Computed properties of SrGeAs2O8 (C2/m)

SrGeAs2O8 was built from SrGeV2O8 (C2/m; itself a constructed crystal) by replacing V by As.

Method
Our DFT code relaxed the cell in r2SCAN, with our DFT code's soft PAW datasets, plane waves to 500 eV, Gaussian smearing of 0.02 eV. That geometry also served for the hybrid HSE06 (our DFT code). A copy was also relaxed with PBEsol (our DFT code).

Computing times, on virtual CPUs of a shared AMD EPYC server
Method | k-points | One run
r2SCAN (our DFT code) | 5×5×4 | 69 s on 1 CPU
PBEsol (our DFT code) | 5×5×4 | 29 s on 1 CPU
mBEEF (VASP) | 5×5×4 | not given
HSE06 (our DFT code) | 3×3×2 | 47 s on 1 CPU
DSH (our DFT code) | 3×3×2 | 63 s on 1 CPU
One run is the wall time to compute the 12-atom cell from scratch, at fixed geometry with those k-points, plus any analysis of its bands, orbitals and charges, which differs between methods. One run of DSH (our DFT code) leaves out the run for its permittivity.

Structure
The crystal is monoclinic (C2/m). Its primitive cell in fractional coordinates:
a, b, c = 4.801, 4.801, 7.415 Å; α, β, γ = 93.3°, 93.3°, 67.51°
O 0.2308 0.2308 0.5238
O 0.7692 0.7692 0.4762
O 0.3063 0.3063 0.9131
O 0.6937 0.6937 0.0869
O 0.765 0.2471 0.3112
O 0.235 0.7529 0.6888
O 0.7529 0.235 0.6888
O 0.2471 0.765 0.3112
As 0.3691 0.3691 0.7053
As 0.6309 0.6309 0.2947
Ge 0 0 0.5
Sr 0 0 0

Properties
Property | r2SCAN | HSE06 | PBEsol
Band gap (eV) | 3.74 | 4.96 | 2.88
Formation energy (eV/atom) | −1.880 | n/a | −1.771
Volume per atom (Å³) | 13.13 | n/a | 13.13
Bulk modulus (GPa) | n/a | n/a | 68
Harmonic-mean electron mass (m_e) | 0.449 | n/a | 0.441
Mean electronic permittivity | 3.12 | n/a | 3.40

In r2SCAN the gap is indirect; the valence edge is mainly O p; the conduction edge is mainly O s, Sr s and O p. The hybrid DSH in our DFT code disagrees on the band gap, giving 7.09 eV.

Stability
At 0 K, r2SCAN finds no imaginary vibration at the zone centre, though PBEsol finds a vibration that is very soft or unstable.